Relaxed point defects in Ba2WMgO6 (Fm-3m)

Each is one defect in a periodic cell, named by the atoms that it adds and removes. Nearby atoms may have rearranged, and its site needn't be the most stable one. Unless it was free, the lattice is the bulk crystal's, which may come from another functional.

W in place of one O atom (Ba12Mg6O35W7, charge +8), loosely relaxed in r2SCAN:
60
Lattice="8.1128 4.0564 -4.0564 4.0564 -8.1128 -4.0564 -4.0564 -4.0564 -8.1128" pbc="T T T"
Ba 6.01 -6.038 -14.211
O 6.087 -8.012 -12.257
O 8.183 -6.117 -12.256
O 4.78 -1.741 -12.301
O 2.183 -8.098 -12.198
W 4.137 -7.995 -12.217
O 4.063 -6.115 -12.189
W 8.041 -4.308 -12.191
O 6.16 -4.223 -12.145
Mg 4.099 -4.138 -12.069
O 4.908 0.023 -10.757
O 4.146 -8.057 -10.262
O 8.12 -4.172 -10.251
Ba 2.085 -6.154 -10.18
Ba 2.11 -9.884 -10.147
Ba 6.018 -6.112 -10.114
Ba 2.174 -1.975 -10.117
O -0.066 -8.116 -10.046
O 4.05 -4.084 -9.977
Ba 6.059 -2.521 -9.604
O -1.325 -3.944 -9.05
Mg 4.048 -8.071 -8.191
O 2.094 -4.197 -8.165
O 8.127 -1.945 -8.156
O 0.15 -1.79 -8.174
O 6.137 -0.094 -8.164
O 1.823 -8.014 -8.132
O -0.458 -6.225 -8.054
O 10.264 -4.174 -8.051
Mg 0.41 -3.564 -8.103
O 3.992 -2.168 -8.076
Mg 4.08 -0.068 -8.08
O 4.045 -6.026 -8.04
W 3.986 -4.154 -8.024
O 5.979 -4.153 -7.982
Mg 8.124 -4.147 -8.041
W 8.002 -0.04 -8.002
O 8.188 -6.225 -7.943
W -1.674 -4.962 -7.663
O -0.526 -4.18 -6.423
Ba 1.834 -6.054 -6.197
Ba 6.119 -5.871 -6.163
O 8.078 0.016 -6.19
Ba 6.076 2.038 -6.196
O 4.035 -8.134 -6.071
O 3.975 -4.042 -6.146
Ba 2.055 -1.933 -6.075
O 4.126 0.054 -6.062
O 8.184 -3.974 -6.019
Ba 6.096 -2.1 -6.023
W 3.871 -7.925 -4.299
O 1.769 -4.064 -4.308
W 4.127 0.05 -4.277
O 4 -6.148 -4.168
O -0.087 -2.184 -4.175
Mg 4.123 -4.008 -4.098
O 4.162 -1.827 -3.964
O 2.265 0.014 -3.963
O 6.005 0.084 -3.929
Ba 2.04 -2.206 -2.437

W in place of one O atom (Ba12Mg6O35W7, charge +3, atomic moments summing to 0.9 μB), loosely relaxed in r2SCAN:
60
Lattice="8.1128 4.0564 -4.0564 4.0564 -8.1128 -4.0564 -4.0564 -4.0564 -8.1128" pbc="T T T"
Ba 6.057 -6.078 -14.213
O 2.172 -8.114 -12.188
W 4.117 -8.082 -12.207
O 6.066 -8.075 -12.241
O 4.086 -6.164 -12.204
O 8.154 -5.957 -12.221
W 8.014 -4.11 -12.197
O 4.446 -1.855 -12.194
O 6.138 -4.165 -12.104
Mg 4.105 -4.058 -12.117
O 4.114 -8.094 -10.264
O 0.089 -4.033 -10.278
O 4.446 0.01 -10.332
Ba 2.053 -6.067 -10.212
O 8.172 -4.093 -10.247
Ba 2.039 -9.912 -10.147
O -0.117 -8.04 -10.059
Ba 6.078 -6.173 -10.124
Ba 2.188 -2.038 -10.144
O 4.054 -4.121 -9.966
Ba 6.212 -2.619 -9.558
Mg 0.199 -3.888 -8.293
Mg 4.057 -8.079 -8.188
O 1.798 -7.892 -8.186
O 0.089 -1.904 -8.151
O 8.16 -6.178 -8.139
O 3.995 -6.062 -8.081
O -0.575 -5.979 -8.08
O 4.054 -2.216 -8.061
O 8.174 -1.935 -8.089
Mg 4.105 -0.063 -8.123
W 8.015 0.014 -8.07
W 3.994 -4.187 -7.995
Mg 8.25 -4.178 -8.005
O 10.274 -4.2 -7.984
O 2.082 -4.143 -8.039
O 6.139 -0.079 -8.019
O 5.951 -4.275 -7.909
W -2.138 -4.809 -7.377
O -0.576 -4.102 -6.21
O 8.154 0.041 -6.226
O 4.015 -8.071 -6.128
Ba 6.217 -6.083 -6.1
Ba 1.868 -6.05 -6.134
O 3.996 -4.102 -6.121
Ba 2.054 -1.969 -6.117
Ba 6.055 2.032 -6.104
O 8.16 -4.042 -6.004
Ba 6.078 -2.058 -6.009
O 4.087 0.022 -6.018
W 3.991 -7.884 -4.299
O 1.798 -3.996 -4.292
O 4.015 -6.056 -4.112
Mg 4.06 -3.995 -4.103
O -0.117 -2.124 -4.145
O 4.114 -1.919 -4.089
O 2.173 0.005 -4.068
W 4.116 0.025 -4.1
O 6.066 0.058 -4.107
Ba 2.041 -2.035 -2.272

W in place of one O atom (Ba12Mg6O35W7, charge +1, atomic moments summing to 0.9 μB), loosely relaxed in r2SCAN:
60
Lattice="8.1128 4.0564 -4.0564 4.0564 -8.1128 -4.0564 -4.0564 -4.0564 -8.1128" pbc="T T T"
Ba 6.097 -6.094 -14.255
O 2.166 -8.106 -12.176
W 4.104 -8.091 -12.199
O 6.053 -8.078 -12.222
O 4.082 -6.166 -12.197
O 8.146 -5.938 -12.213
Mg 4.107 -4.033 -12.158
W 8.024 -4.043 -12.2
O 4.314 -1.904 -12.166
O 6.136 -4.145 -12.118
O 4.105 -8.094 -10.255
O 0.088 -4.041 -10.271
O 4.314 -0.019 -10.279
Ba 1.996 -9.984 -10.153
Ba 2.04 -6.073 -10.198
O 8.154 -4.096 -10.242
Ba 2.203 -1.987 -10.195
O -0.104 -8.045 -10.073
Ba 6.096 -6.155 -10.15
O 4.056 -4.12 -9.975
Ba 6.195 -2.558 -9.621
Mg 0.197 -3.929 -8.253
Mg 4.039 -8.091 -8.168
O 1.823 -7.916 -8.192
O 8.137 -6.188 -8.132
O -0.417 -6.051 -8.09
O 4.017 -6.054 -8.096
O 4.056 -2.208 -8.062
O 0.088 -1.912 -8.142
O 8.155 -1.941 -8.086
Mg 4.107 -0.023 -8.148
W 8.025 0.018 -8.14
W 3.999 -4.174 -8.009
Mg 8.245 -4.163 -8.019
O 2.097 -4.142 -8.04
O 10.209 -4.145 -8.037
O 6.137 -0.065 -8.038
O 5.964 -4.249 -7.935
W -2.173 -4.801 -7.384
O 8.146 0.031 -6.246
O 3.998 -8.07 -6.148
Ba 1.932 -6.107 -6.076
Ba 6.188 -6.101 -6.082
O -0.418 -4.093 -6.132
O 4.018 -4.088 -6.129
Ba 2.041 -1.984 -6.111
Ba 6.097 2.072 -6.089
O 8.136 -4.05 -5.994
Ba 6.096 -2.032 -6.027
O 4.082 0.015 -6.016
W 4.092 -7.926 -4.256
O 1.823 -3.992 -4.267
O 3.999 -6.035 -4.113
Mg 4.04 -4.015 -4.091
O -0.103 -2.11 -4.139
O 4.105 -1.927 -4.089
O 2.166 -0.006 -4.077
W 4.104 0.017 -4.091
O 6.054 0.04 -4.105
Ba 1.996 -2.029 -2.2

W in place of one O atom (Ba12Mg6O35W7, charge +5, atomic moments summing to 0.9 μB), loosely relaxed in r2SCAN:
60
Lattice="8.1128 4.0564 -4.0564 4.0564 -8.1128 -4.0564 -4.0564 -4.0564 -8.1128" pbc="T T T"
Ba 6.058 -6.046 -14.209
O 6.092 -8.04 -12.26
O 2.191 -8.114 -12.192
W 4.139 -8.055 -12.217
O 4.078 -6.142 -12.199
O 8.167 -6.001 -12.242
O 6.151 -4.192 -12.157
W 8.043 -4.102 -12.197
O 4.533 -1.843 -12.227
Mg 4.119 -4.07 -12.114
O 4.544 -0.028 -10.469
O 4.149 -8.076 -10.265
Ba 2.09 -6.123 -10.175
Ba 6.06 -6.102 -10.182
O 8.151 -4.179 -10.218
Ba 2.045 -9.916 -10.131
O -0.054 -8.08 -10.077
Ba 2.223 -1.987 -10.145
O 4.073 -4.102 -9.992
Ba 6.167 -2.522 -9.699
O -1.206 -4.113 -9.115
Mg 4.066 -8.08 -8.192
O 1.864 -7.983 -8.153
O 0.17 -1.866 -8.157
Mg 4.118 0 -8.238
O 4.068 -6.029 -8.066
O 2.138 -4.141 -8.123
O 4.068 -2.18 -8.092
O 8.148 -1.935 -8.139
O 6.131 -0.068 -8.083
W 8.001 -0.016 -8.085
O -0.34 -6.191 -8.021
O 6.021 -4.186 -8.005
Mg 8.189 -4.174 -8.041
O 10.235 -4.233 -8.002
W 4.047 -4.145 -8.037
Mg 0.343 -3.759 -8.028
O 8.17 -6.27 -7.945
W -2.02 -4.78 -7.602
O -0.581 -4.135 -6.287
Ba 1.856 -6.061 -6.181
O 4.035 -4.045 -6.151
O 8.106 0.018 -6.244
Ba 6.09 2.085 -6.193
O 4.042 -8.084 -6.101
Ba 6.142 -5.967 -6.115
Ba 6.139 -2.095 -6.061
Ba 2.059 -1.964 -6.129
O 4.122 0.043 -6.101
O 8.17 -4.013 -6.013
W 3.896 -7.86 -4.307
O 1.785 -4.026 -4.342
W 4.114 0.023 -4.316
O -0.081 -2.147 -4.172
O 3.998 -6.061 -4.13
Mg 4.109 -4.001 -4.105
O 4.15 -1.854 -3.995
O 2.25 -0.02 -4.027
O 5.999 0.046 -3.97
Ba 2.036 -2.207 -2.332

W in place of one O atom (Ba12Mg6O35W7, charge +7, atomic moments summing to 0.9 μB), loosely relaxed in r2SCAN:
60
Lattice="8.1128 4.0564 -4.0564 4.0564 -8.1128 -4.0564 -4.0564 -4.0564 -8.1128" pbc="T T T"
Ba 6.025 -6.049 -14.224
O 6.094 -8.003 -12.259
O 8.193 -6.077 -12.254
O 2.189 -8.104 -12.196
W 4.142 -8.002 -12.215
O 4.06 -6.115 -12.194
O 6.15 -4.269 -12.155
W 8.025 -4.253 -12.195
O 4.688 -1.861 -12.221
Mg 4.113 -4.098 -12.079
O 4.782 -0.004 -10.642
O 4.147 -8.052 -10.26
Ba 2.083 -6.137 -10.179
O 8.125 -4.166 -10.246
Ba 2.093 -9.881 -10.139
O -0.067 -8.109 -10.06
Ba 6.027 -6.107 -10.126
Ba 2.191 -1.983 -10.125
O 4.057 -4.096 -9.974
Ba 6.088 -2.505 -9.636
O -1.218 -3.982 -9.088
Mg 4.064 -8.067 -8.187
O 8.141 -1.94 -8.155
O 0.175 -1.799 -8.156
O 1.822 -7.98 -8.139
O -0.547 -6.221 -8.063
O 2.107 -4.185 -8.146
O 10.272 -4.223 -8.054
Mg 0.394 -3.606 -8.051
O 4.01 -2.168 -8.078
O 6.14 -0.088 -8.132
Mg 4.097 -0.045 -8.13
O 8.179 -6.234 -7.951
O 4.053 -6.027 -8.035
O 5.991 -4.157 -7.989
Mg 8.149 -4.156 -8.045
W 4.005 -4.15 -8.026
W 8.007 -0.03 -8.028
W -1.813 -4.898 -7.673
O -0.577 -4.16 -6.403
Ba 1.837 -6.06 -6.195
O 8.092 0.018 -6.213
Ba 6.084 2.059 -6.194
O 4.077 -8.147 -6.075
Ba 6.13 -5.896 -6.148
O 3.995 -4.039 -6.144
Ba 2.065 -1.935 -6.088
O 4.129 0.054 -6.077
O 8.186 -3.984 -6.019
Ba 6.11 -2.097 -6.029
W 3.902 -7.916 -4.295
O 1.781 -4.051 -4.321
W 4.125 0.046 -4.292
O 4.016 -6.131 -4.162
O -0.087 -2.172 -4.185
Mg 4.113 -4.006 -4.102
O 4.156 -1.833 -3.975
O 2.26 0.005 -3.99
O 6.003 0.077 -3.943
Ba 2.036 -2.205 -2.409

W in place of one Ba atom (Ba11Mg6O36W7, charge +4), loosely relaxed in r2SCAN:
60
Lattice="8.1128 4.0564 -4.0564 4.0564 -8.1128 -4.0564 -4.0564 -4.0564 -8.1128" pbc="T T T"
Ba 6.087 -6.171 -14.206
W 3.971 -8.127 -12.275
O 2.091 -7.946 -12.283
W 7.961 -4.154 -12.289
O 3.879 -2.075 -12.283
O 7.816 -6.022 -12.2
O 6.103 -3.982 -12.202
W 4.033 -0.299 -12.159
O 5.878 -8.227 -12.134
O 4.098 -6.245 -12.074
Mg 3.99 -4.161 -12.119
O 1.317 -10.124 -10.806
O 8.193 -4.094 -10.355
O 3.936 -0.157 -10.306
O -0.024 -4.028 -10.24
Ba 6.074 -2.07 -10.153
O 3.83 -8.437 -10.146
O -0.189 -8.059 -10.116
Ba 1.999 -6.108 -10.136
Ba 6.057 -6.113 -10.122
Ba 1.984 -2.126 -10.094
O 4.045 -4.048 -10.038
W 2.731 -10.06 -9.848
O 1.954 -8.74 -8.537
O 6.193 0.572 -8.456
O 7.919 -1.788 -8.276
O -2.223 -4.238 -8.181
Mg 8.101 -4.099 -8.204
O 10.287 -3.817 -8.152
Mg 4.039 0.047 -8.192
O 0.126 -6.265 -8.134
O 8.189 -6.148 -8.124
O 3.971 -6.018 -8.144
W 4.052 -4.077 -8.113
O 5.99 -4.112 -8.126
Mg -0.045 -4.046 -8.143
O 2.112 -3.996 -8.09
O 4.136 -2.125 -8.104
Mg 4.15 -8.069 -8.05
O -0.299 -1.939 -7.919
Ba 1.98 -6.089 -6.179
O 4.056 -4.14 -6.15
O 8.011 -0.016 -6.249
Ba 5.985 2.031 -6.163
Ba 6.069 -6.107 -6.089
O -0.183 -3.608 -6.063
Ba 2.154 -1.987 -6.135
Ba 6.014 -2.031 -6.113
O 8.113 -4.108 -6.011
O 4.11 0.034 -6.026
O 4.002 -7.964 -5.935
O 1.89 -4.124 -4.161
Mg 4.115 -3.869 -4.054
O 0.135 -2.035 -4.057
O 3.998 -1.89 -4.078
W 4.08 0.043 -4.081
O 2.14 0.086 -4.092
W 0.045 -4.012 -4.017
O 5.99 -0.062 -4.049
Ba 2.082 -1.976 -2.092

W in place of one Ba atom (Ba11Mg6O36W7, charge +3, atomic moments summing to 0.9 μB), loosely relaxed in r2SCAN:
60
Lattice="8.1128 4.0564 -4.0564 4.0564 -8.1128 -4.0564 -4.0564 -4.0564 -8.1128" pbc="T T T"
Ba 6.087 -6.164 -14.176
W 3.984 -8.188 -12.288
O 2.104 -8.01 -12.323
W 7.98 -4.112 -12.257
O 3.908 -2.066 -12.297
O 7.878 -5.993 -12.199
O 6.103 -3.983 -12.186
W 4.057 -0.286 -12.154
O 5.917 -8.156 -12.129
O 4.084 -6.246 -12.065
Mg 3.996 -4.182 -12.131
O 1.33 -10.105 -10.827
O -0.023 -4.093 -10.27
O 8.154 -4.076 -10.312
O 3.953 -0.162 -10.299
O 3.792 -8.565 -10.218
Ba 2.017 -6.139 -10.156
O -0.174 -8.021 -10.094
Ba 6.045 -6.108 -10.141
Ba 1.983 -2.116 -10.113
Ba 6.07 -2.059 -10.137
O 4.032 -4.036 -10.043
W 2.558 -10.088 -9.625
O 1.939 -8.551 -8.397
O 6.151 0.468 -8.36
O -0.047 -1.949 -8.339
O 7.959 -1.815 -8.284
O 3.982 -6.029 -8.176
O -2.2 -4.225 -8.178
Mg 8.093 -4.069 -8.171
Mg 4.009 0.038 -8.161
Mg 4.133 -8.067 -8.063
O 0.094 -6.223 -8.097
O 8.167 -6.156 -8.107
W 4.043 -4.079 -8.119
O 5.98 -4.101 -8.128
Mg -0.047 -4.016 -8.147
O 2.109 -4.025 -8.089
O 10.311 -3.822 -8.148
O 4.11 -2.135 -8.089
Ba 1.998 -6.115 -6.187
O 4.045 -4.167 -6.159
O 8.024 -0.047 -6.249
Ba 6.08 -6.103 -6.122
O 8.128 -3.975 -6.059
Ba 2.084 -1.98 -6.149
Ba 6.029 -2.039 -6.106
Ba 5.975 2.03 -6.119
O -0.21 -3.575 -6.026
O 4.091 0.04 -6.031
O 4.028 -7.939 -5.923
O 1.905 -4.117 -4.169
Mg 4.125 -3.89 -4.053
O 4.004 -1.911 -4.117
O 5.984 -0.051 -4.065
W 4.067 0.022 -4.089
O 2.123 0.062 -4.108
W 0.053 -4.033 -4.032
O 0.068 -2.034 -3.974
Ba 2.075 -1.983 -2.09

W in place of one Mg atom (Ba12Mg5O36W7, charge +4), loosely relaxed in r2SCAN:
60
Lattice="8.1128 4.0564 -4.0564 4.0564 -8.1128 -4.0564 -4.0564 -4.0564 -8.1128" pbc="T T T"
Ba 6.098 -6.07 -14.2
W 4.067 -8.105 -12.258
O 8.16 -5.961 -12.172
Mg 4.054 -4.058 -12.167
O 6.19 -4.05 -12.175
W 8.04 -4.05 -12.173
O 4.043 -1.923 -12.193
O 2.157 -8.1 -12.13
O 5.978 -8.102 -12.123
O 4.065 -6.191 -12.139
W 4.041 -0.008 -12.078
O -0.054 -4.056 -10.25
O 8.16 -4.053 -10.263
Ba 2.019 -10.153 -10.167
Ba 6.1 -6.07 -10.153
Ba 6.099 -2.024 -10.156
O 4.031 -0.009 -10.226
Ba 2.013 -6.073 -10.149
Ba 2.01 -2.046 -10.134
O 0.049 -8.114 -10.026
O 4.062 -8.11 -10.044
O 4.067 -4.084 -10.033
Mg 8.111 -4.104 -8.158
O 10.243 -4.069 -8.153
O 2.12 -8.107 -8.117
W 4.054 -8.114 -8.111
O 0.049 -6.198 -8.109
O 4.063 -6.18 -8.114
O 8.061 -6.21 -8.105
O -2.161 -4.07 -8.146
Mg -0.002 -4.057 -8.111
O 2.158 -4.094 -8.123
O 5.979 -4.101 -8.121
W 4.068 -3.966 -8.119
O 4.077 -2.116 -8.118
O 0.014 -1.903 -8.069
O 8.089 -1.942 -8.102
W 8.098 -0.093 -8.102
Mg 4.054 0.047 -8.063
O 6.186 0.043 -8.099
O 4.046 -8.118 -6.175
O 4.071 -4.098 -6.208
O 8.099 0.027 -6.188
Ba 2.02 -6.057 -6.071
Ba 6.088 -6.077 -6.054
Ba 2.032 -2.058 -6.093
Ba 6.067 -2.032 -6.065
Ba 6.064 2.015 -6.069
O -0.018 -4.015 -5.956
O 8.133 -4.049 -5.995
O 4.004 -0.005 -5.957
O 4.037 -6.21 -4.095
Mg 4.054 -4.056 -4.052
O -0.01 -1.934 -4.05
O 4.003 -1.917 -4.055
O 1.895 -4.02 -4.04
O 1.932 -0.007 -4.048
W 4.124 -0.007 -4.046
O 5.975 -0.007 -4.047
Ba 2.039 -2.038 -2.015

W in place of one Mg atom (Ba12Mg5O36W7, charge +3, atomic moments summing to 0.9 μB), loosely relaxed in r2SCAN:
60
Lattice="8.1128 4.0564 -4.0564 4.0564 -8.1128 -4.0564 -4.0564 -4.0564 -8.1128" pbc="T T T"
Ba 6.097 -6.049 -14.195
W 4.066 -8.107 -12.263
O 8.128 -5.983 -12.171
Mg 4.054 -4.058 -12.167
O 6.2 -4.052 -12.174
W 8.085 -4.052 -12.173
O 4.042 -1.918 -12.201
O 2.159 -8.108 -12.124
O 5.973 -8.115 -12.112
O 4.066 -6.196 -12.131
W 4.042 -0.007 -12.071
O 8.157 -4.05 -10.256
Ba 6.104 -6.066 -10.15
O -0.05 -4.051 -10.242
O 4.026 -0.009 -10.225
Ba 2.022 -10.153 -10.147
Ba 2.008 -6.069 -10.15
Ba 2.011 -2.066 -10.138
Ba 6.105 -2.034 -10.144
O 0.046 -8.119 -10.035
O 4.059 -8.113 -10.03
O 4.064 -4.079 -10.04
O -2.164 -4.062 -8.152
Mg 8.115 -4.085 -8.156
O 10.249 -4.055 -8.165
O 2.044 -8.109 -8.115
W 4.054 -8.114 -8.11
O 0.018 -6.181 -8.113
O 8.094 -6.188 -8.107
O 4.065 -6.1 -8.113
Mg -0.007 -4.062 -8.11
O 2.136 -4.066 -8.124
O 5.995 -4.066 -8.124
W 4.064 -4.015 -8.117
O 4.066 -2.134 -8.118
O 0.005 -1.904 -8.066
O 8.1 -1.924 -8.102
Mg 4.05 0.028 -8.064
O 6.169 0.009 -8.095
W 8.101 -0.043 -8.103
O 4.049 -8.114 -6.191
O 4.074 -4.095 -6.2
O 8.102 0.023 -6.18
Ba 6.086 -6.075 -6.073
Ba 2.015 -6.049 -6.079
Ba 2.037 -2.065 -6.086
Ba 6.061 -2.022 -6.077
Ba 6.061 2.008 -6.071
O -0.021 -4.019 -5.964
O 8.138 -4.048 -5.995
O 4.008 -0.008 -5.965
O 4.047 -6.21 -4.098
Mg 4.059 -4.052 -4.054
O -0.012 -2.014 -4.051
O 4.034 -1.934 -4.052
O 1.916 -4.047 -4.04
O 2.008 -0.005 -4.049
W 4.08 -0.005 -4.048
O 5.965 -0.006 -4.047
Ba 2.044 -2.044 -2.014

One O vacancy (Ba26Mg13O77W13, charge +2), loosely relaxed in r2SCAN:
129
Lattice="12.1692 -4.0564 0 0 -12.1692 -4.0564 -4.0564 0 -12.1692" pbc="T T T"
O 4.093 -12.168 -14.293
O 0.005 -8.121 -14.293
O -0.064 -12.171 -14.154
Ba 2.049 -10.134 -14.193
Ba 6.101 -10.134 -14.19
Ba 6.049 -14.141 -14.122
O 8.114 -12.184 -14.102
Ba -2.006 -10.076 -14.13
O 4.066 -14.29 -12.168
O 8.113 -14.11 -12.173
O -1.935 -12.169 -12.176
W -0.003 -12.167 -12.183
O 1.93 -12.164 -12.214
Mg 4.057 -12.159 -12.166
O 6.179 -12.172 -12.164
W 8.113 -12.165 -12.157
O 0.008 -10.235 -12.185
O 8.116 -10.239 -12.17
O 4.073 -10.035 -12.164
O -2.119 -8.116 -12.162
Mg 0.008 -8.106 -12.167
O 2.129 -8.103 -12.17
W 4.058 -8.103 -12.168
O 6.006 -8.066 -12.169
Mg 8.123 -8.125 -12.169
O 4.052 -6.165 -12.17
O -0.002 -5.972 -12.17
O 8.259 -5.904 -12.169
O -1.949 -4.054 -12.171
Mg 3.957 -4.05 -12.17
O 6.068 -4.059 -12.171
W 7.86 -4.059 -12.17
W -0.024 -4.047 -12.171
O 1.905 -4.01 -12.17
O -0.078 -2.075 -12.172
O 0.007 -12.169 -10.259
O 8.253 -4.058 -10.322
O 8.11 -12.173 -10.23
O 4.064 -8.107 -10.234
O -0.005 -4.046 -10.238
Ba 6.089 -14.201 -10.132
Ba -2.022 -10.144 -10.14
Ba 2.03 -10.137 -10.15
Ba 6.083 -10.141 -10.14
O 8.11 -8.102 -10.051
Ba -2.028 -6.088 -10.138
Ba 2.026 -6.08 -10.14
Ba 6.039 -6.149 -10.075
O 4.063 -4.057 -10.053
Ba -2.011 -2.092 -10.072
Ba 2.039 -2.032 -10.132
O 4.053 -12.166 -10.034
O 0.011 -8.114 -10.05
O 8.12 -14.294 -8.108
Mg 0.015 -12.171 -8.134
O 2.116 -12.169 -8.114
W 4.048 -12.169 -8.108
O 5.979 -12.167 -8.077
Mg 8.111 -12.164 -8.116
O 10.24 -12.17 -8.119
O 4.059 -10.237 -8.103
O 0 -10.053 -8.109
O 8.115 -10.047 -8.119
W 0.005 -8.107 -8.122
O 1.941 -8.118 -8.113
Mg 4.057 -8.117 -8.111
O 6.178 -8.112 -8.114
W 8.114 -8.12 -8.108
O 0.01 -6.18 -8.113
O 8.11 -6.176 -8.122
O 4.066 -5.993 -8.114
O -2.119 -4.055 -8.113
Mg 0.011 -4.058 -8.112
O 2.135 -4.059 -8.116
W 4.065 -4.059 -8.114
O 6.012 -4.057 -8.149
Mg 8.13 -4.059 -8.094
O 0.01 -1.932 -8.128
Ba 10.106 -14.142 -6.16
Ba 2.047 -10.08 -6.152
O 0.003 -8.125 -6.179
O 8.114 -8.115 -6.181
O 4.081 -4.059 -6.185
Ba 6.091 -14.202 -6.097
O 3.989 -12.168 -6.134
Ba 6.099 -10.142 -6.094
Ba 10.158 -10.135 -6.092
Ba 2.04 -6.084 -6.089
Ba 6.092 -6.089 -6.08
Ba 10.148 -6.084 -6.086
Ba 2.035 -2.028 -6.096
O 8.15 -12.173 -5.993
O 4.06 -8.128 -5.99
O 0.012 -4.051 -5.994
O 8.134 -4.061 -5.978
O 0.141 -12.171 -5.904
O 8.144 -14.11 -4.057
Mg 4.29 -12.171 -4.059
O 6.24 -12.176 -4.059
W 8.172 -12.175 -4.058
O 10.101 -12.215 -4.057
O 0.154 -10.328 -4.058
O 8.164 -10.248 -4.061
O 3.991 -10.098 -4.056
O 5.985 -8.165 -4.059
Mg 0.029 -8.101 -4.057
O 2.123 -8.118 -4.057
W 4.055 -8.127 -4.058
Mg 8.115 -8.129 -4.065
O 10.242 -8.109 -4.063
O 4.068 -6.201 -4.06
O 0.01 -5.985 -4.056
O 8.116 -5.999 -4.051
W 0.007 -4.06 -4.068
O 1.944 -4.054 -4.06
Mg 4.067 -4.063 -4.062
O 6.187 -4.062 -4.052
W 8.116 -4.063 -4.051
O 0.003 -2.116 -4.052
O 4.061 -1.932 -4.05
O 10.066 -4.063 -4.016
Ba 10.095 -6.152 -2.095
O 8.116 -4.059 -2.114
O 0.002 -4.042 -2.122
Ba 2.047 -2.091 -2.101
Ba 2.03 -6.088 -2.031
Ba 6.077 -6.089 -2.033
O 8.122 -8.113 -1.936
O 4.052 -4.05 -1.935

One Mg vacancy (Ba26Mg12O78W13, charge -2), relaxed in r2SCAN:
129
Lattice="12.1692 -4.0564 0 0 -12.1692 -4.0564 -4.0564 0 -12.1692" pbc="T T T"
W -4.044 -12.151 -16.209
O 0.011 -8.112 -14.411
O 4.033 -12.16 -14.289
Ba 6.078 -14.195 -14.192
Ba 6.086 -10.14 -14.188
O -0.001 -12.203 -14.106
O 8.07 -12.176 -14.114
Ba -1.968 -10.082 -14.134
Ba 1.969 -10.078 -14.137
O 4.051 -14.307 -12.179
O 8.069 -14.124 -12.167
O -1.946 -12.215 -12.165
W -0.001 -12.203 -12.163
O 1.945 -12.213 -12.163
Mg 4.044 -12.17 -12.171
O 6.119 -12.182 -12.172
W 8.079 -12.177 -12.167
O 0.002 -10.354 -12.158
O 8.079 -10.234 -12.167
O 4.091 -10.049 -12.172
O -2.243 -8.126 -12.167
O 2.244 -8.101 -12.172
W 4.092 -8.106 -12.171
O 6.052 -8.102 -12.166
Mg 8.127 -8.113 -12.168
O 4.102 -6.159 -12.172
O 8.12 -5.976 -12.16
O 0 -5.872 -12.181
Mg 4.056 -4.052 -12.173
O -1.944 -4.013 -12.176
W 0.002 -4.023 -12.176
O 1.947 -4.011 -12.174
O 6.182 -4.039 -12.165
O 0.001 -2.063 -12.182
O -0.003 -12.212 -10.216
O 8.065 -12.175 -10.223
Ba -1.978 -10.091 -10.192
Ba 1.967 -10.081 -10.201
Ba 6.084 -10.143 -10.151
O 4.1 -8.107 -10.225
Ba -1.968 -6.148 -10.201
Ba 1.969 -6.145 -10.205
O 8.117 -4.052 -10.224
O 0.002 -4.023 -10.233
Ba 6.078 -14.202 -10.148
O 4.04 -12.169 -10.057
O 8.138 -8.123 -10.05
Ba 6.093 -6.088 -10.147
O 4.054 -4.062 -10.059
Ba -2.017 -2.03 -10.14
Ba 2.019 -2.027 -10.142
O -0.009 -8.113 -9.928
O 8.113 -14.292 -8.115
Mg -0.003 -12.168 -8.108
O 2.111 -12.165 -8.119
W 4.04 -12.158 -8.131
O 5.981 -12.168 -8.115
Mg 8.108 -12.174 -8.114
O 10.216 -12.171 -8.07
O 4.049 -10.233 -8.137
O -0.006 -10.06 -8.066
O 8.118 -10.059 -8.117
W -0.006 -8.115 -8.079
O 1.937 -8.117 -8.078
Mg 4.058 -8.115 -8.126
O 6.194 -8.122 -8.121
W 8.132 -8.13 -8.125
O -0.004 -6.168 -8.07
O 8.117 -6.19 -8.116
O 4.055 -6.001 -8.131
O -2.112 -4.075 -8.113
Mg 0.002 -4.07 -8.113
O 2.12 -4.079 -8.123
W 4.045 -4.075 -8.13
O 5.988 -4.074 -8.118
Mg 8.115 -4.062 -8.109
O 0.001 -1.994 -8.1
O 4.047 -12.162 -6.194
O 8.13 -8.118 -6.182
O 4.054 -4.059 -6.19
Ba 6.078 -14.19 -6.089
Ba 10.137 -14.19 -6.076
Ba 2.027 -10.131 -6.084
Ba 6.082 -10.135 -6.092
Ba 10.145 -10.148 -6.077
O -0.013 -8.111 -6.119
O 4.07 -8.115 -6.05
Ba 2.03 -6.095 -6.086
Ba 6.09 -6.093 -6.093
Ba 10.149 -6.093 -6.081
Ba 2.022 -2.036 -6.088
O 0.004 -12.168 -5.98
O 8.098 -12.164 -5.987
O 0.01 -4.065 -5.976
O 8.117 -4.059 -5.991
O 8.11 -14.093 -4.054
Mg 4.055 -12.157 -4.057
O 6.17 -12.151 -4.057
O 8.109 -10.224 -4.052
O 4.062 -10.058 -4.099
O 2.121 -8.11 -4.091
W 4.064 -8.112 -4.09
O 6.011 -8.112 -4.099
Mg 8.118 -8.109 -4.055
O 10.246 -8.115 -4.055
O 4.064 -6.167 -4.103
O 8.113 -5.991 -4.054
O 1.946 -4.062 -4.051
Mg 4.061 -4.058 -4.061
O 6.179 -4.058 -4.059
W 8.113 -4.057 -4.056
O 10.048 -4.056 -4.055
O 4.05 -1.931 -4.073
W 8.095 -12.152 -4.045
O 10.033 -12.161 -4.048
O 1.938 -12.147 -4.046
O 0.002 -10.225 -4.039
Mg 0 -8.112 -4.043
O 0.009 -5.994 -4.033
W 0.018 -4.069 -4.038
O 0.007 -2.126 -4.04
O 0.018 -4.058 -2.112
O 8.11 -4.055 -2.122
Ba 2.091 -6.146 -1.968
Ba 6.036 -6.135 -1.978
Ba 10.15 -6.081 -2.021
O 4.061 -4.014 -1.954
Ba 2.035 -2.022 -2.026
O 8.162 -8.109 -1.947
